Relaxed structures: I41md NbAs(001) on Fm-3m Mg2Sn(110)

8 cells of NbAs(001) on 3 of Mg2Sn(110), with [010] along [001]; the film is strained by +3.5% and −2.5% in the plane and −0.2% along its normal. The learned potential PET-MAD placed the film on the substrate, for up to three pairs of terminations. DFT then relaxed up to 6 Å on each side of the interface, with the rest of the substrate held and the rest of the film rigid, and the same atoms of each slab alone.

The interface (32 As, 60 Mg, 32 Nb and 30 Sn atoms), relaxed in r2SCAN+rVV10:
154
Lattice="0 6.7374 0 -14.2922 0 0 0 0 48" pbc="T T F"
Sn -11.908 3.37 7.195
Sn -7.144 3.37 7.195
Sn -2.38 3.37 7.195
Mg -14.29 1.825 7.48
Mg -9.525 1.825 7.48
Mg -4.761 1.825 7.48
Mg -14.289 4.908 7.481
Mg -9.525 4.908 7.481
Mg -4.761 4.908 7.481
Sn -9.53 0 9.69
Sn -4.766 0 9.69
Sn -0.001 0 9.69
Mg -11.91 1.732 9.663
Mg -7.146 1.732 9.663
Mg -2.381 1.732 9.663
Mg -11.908 5.004 9.661
Mg -7.143 5.004 9.661
Mg -2.379 5.004 9.661
Mg -9.528 1.684 12.086
Mg -4.764 1.684 12.086
Mg 0 1.684 12.086
Sn -11.91 3.369 12.086
Sn -7.146 3.369 12.086
Sn -2.382 3.369 12.086
Mg -9.528 5.053 12.086
Mg -4.764 5.053 12.086
Mg 0 5.053 12.086
Sn -9.528 0 14.468
Sn -4.764 0 14.468
Sn 0 0 14.468
Mg -11.91 1.684 14.468
Mg -7.146 1.684 14.468
Mg -2.382 1.684 14.468
Mg -11.91 5.053 14.468
Mg -7.146 5.053 14.468
Mg -2.382 5.053 14.468
Mg -9.528 1.684 16.85
Mg -4.764 1.684 16.85
Mg 0 1.684 16.85
Sn -11.91 3.369 16.85
Sn -7.146 3.369 16.85
Sn -2.382 3.369 16.85
Mg -9.528 5.053 16.85
Mg -4.764 5.053 16.85
Mg 0 5.053 16.85
Sn -9.528 0 19.233
Sn -4.764 0 19.233
Sn 0 0 19.233
Mg -11.91 1.684 19.233
Mg -7.146 1.684 19.233
Mg -2.382 1.684 19.233
Mg -11.91 5.053 19.233
Mg -7.146 5.053 19.233
Mg -2.382 5.053 19.233
Mg -9.528 1.684 21.614
Mg -4.764 1.684 21.614
Mg 0 1.684 21.614
Sn -11.91 3.369 21.614
Sn -7.146 3.369 21.614
Sn -2.382 3.369 21.614
Mg -9.528 5.053 21.614
Mg -4.764 5.053 21.614
Mg 0 5.053 21.614
Sn -9.528 0 23.997
Sn -4.764 0 23.997
Sn 0 0 23.997
Mg -11.91 1.684 23.997
Mg -7.146 1.684 23.997
Mg -2.382 1.684 23.997
Mg -11.91 5.053 23.997
Mg -7.146 5.053 23.997
Mg -2.382 5.053 23.997
Mg -9.53 1.751 26.269
Sn -2.385 3.367 26.301
Mg -9.53 4.989 26.271
Mg -14.282 1.684 26.429
Mg -4.778 1.685 26.43
Sn -11.909 3.369 26.444
Sn -7.151 3.37 26.444
Mg -14.283 5.05 26.427
Mg -4.778 5.052 26.429
Sn -9.533 0.005 28.502
Mg -2.385 1.84 28.751
Mg -2.387 4.893 28.751
Sn -4.705 6.736 28.814
Sn -0.07 6.733 28.812
Mg -11.794 1.829 29.094
Mg -7.276 1.831 29.09
Mg -11.785 4.904 29.097
Mg -7.282 4.904 29.093
Nb -2.396 6.735 31.076
Nb -9.541 3.366 31.199
Nb -9.544 6.732 31.198
Nb -13.105 3.366 31.304
Nb -5.98 3.366 31.307
Nb -13.053 6.735 31.288
Nb -6.029 6.735 31.286
Nb -2.396 3.366 31.378
As -4.189 1.646 32.066
As -0.603 1.646 32.066
As -11.298 1.701 32.134
As -7.787 1.699 32.133
As -11.299 5.029 32.135
As -7.786 5.032 32.134
As -4.189 5.086 32.066
As -0.603 5.086 32.067
Nb -2.396 1.686 34.036
Nb -2.396 5.044 34.036
Nb -13.116 1.676 34.062
Nb -9.542 1.687 34.081
Nb -5.969 1.676 34.062
Nb -9.542 5.044 34.081
Nb -13.116 5.055 34.063
Nb -5.969 5.055 34.062
As -11.334 3.365 35.044
As -7.75 3.365 35.043
As -4.181 3.365 35.025
As -0.611 3.365 35.025
As -11.332 6.734 35.037
As -7.752 6.734 35.037
As -4.18 6.734 35.022
As -0.612 6.734 35.023
Nb -11.328 1.681 37.02
Nb -7.755 1.681 37.02
Nb -4.182 1.681 37.02
Nb -0.609 1.681 37.02
Nb -11.328 5.05 37.02
Nb -7.755 5.05 37.02
Nb -4.182 5.05 37.02
Nb -0.609 5.05 37.02
As -13.116 3.363 37.97
As -9.543 3.363 37.97
As -5.97 3.363 37.97
As -2.397 3.363 37.97
As -13.116 6.732 37.97
As -9.543 6.732 37.97
As -5.97 6.732 37.97
As -2.397 6.732 37.97
Nb -11.326 3.363 39.942
Nb -7.753 3.363 39.942
Nb -4.18 3.363 39.942
Nb -0.607 3.363 39.942
Nb -11.326 6.731 39.942
Nb -7.753 6.731 39.942
Nb -4.18 6.731 39.942
Nb -0.607 6.731 39.942
As -13.116 1.678 40.876
As -9.543 1.678 40.876
As -5.97 1.678 40.876
As -2.396 1.678 40.876
As -13.116 5.047 40.876
As -9.543 5.047 40.876
As -5.97 5.047 40.876
As -2.396 5.047 40.876

The strained slab of I41md NbAs(001) alone (32 As and 32 Nb atoms), relaxed in r2SCAN+rVV10:
64
Lattice="0 6.7374 0 -14.2922 0 0 0 0 22.4" pbc="T T F"
Nb -13.086 3.365 6.405
Nb -9.574 3.364 6.405
Nb -5.937 3.365 6.403
Nb -2.428 3.364 6.401
Nb -13.149 6.733 6.405
Nb -9.511 6.733 6.407
Nb -5.998 6.733 6.407
Nb -2.366 6.734 6.405
As -11.331 1.647 7.094
As -4.182 1.649 7.098
As -7.755 1.713 7.094
As -0.611 1.713 7.097
As -7.755 5.016 7.094
As -0.612 5.016 7.097
As -11.33 5.081 7.094
As -4.181 5.08 7.098
Nb -13.116 1.677 9.07
Nb -9.543 1.677 9.069
Nb -5.969 1.677 9.07
Nb -2.397 1.677 9.072
Nb -13.116 5.046 9.07
Nb -9.543 5.046 9.069
Nb -5.969 5.046 9.07
Nb -2.397 5.046 9.072
As -11.329 3.362 10.041
As -7.756 3.362 10.046
As -4.183 3.362 10.042
As -0.61 3.362 10.047
As -11.329 6.731 10.047
As -7.756 6.731 10.041
As -4.183 6.731 10.048
As -0.61 6.731 10.042
Nb -11.329 1.677 12.034
Nb -7.756 1.677 12.034
Nb -4.183 1.677 12.034
Nb -0.61 1.677 12.034
Nb -11.329 5.046 12.034
Nb -7.756 5.046 12.034
Nb -4.183 5.046 12.034
Nb -0.61 5.046 12.034
As -13.117 3.36 12.984
As -9.544 3.36 12.984
As -5.971 3.36 12.984
As -2.398 3.36 12.984
As -13.117 6.729 12.984
As -9.544 6.729 12.984
As -5.971 6.729 12.984
As -2.398 6.729 12.984
Nb -11.327 3.359 14.956
Nb -7.754 3.359 14.956
Nb -4.181 3.359 14.956
Nb -0.608 3.359 14.956
Nb -11.327 6.728 14.956
Nb -7.754 6.728 14.956
Nb -4.181 6.728 14.956
Nb -0.608 6.728 14.956
As -13.117 1.675 15.89
As -9.543 1.675 15.89
As -5.971 1.675 15.89
As -2.397 1.675 15.89
As -13.117 5.043 15.89
As -9.543 5.043 15.89
As -5.971 5.043 15.89
As -2.397 5.043 15.89
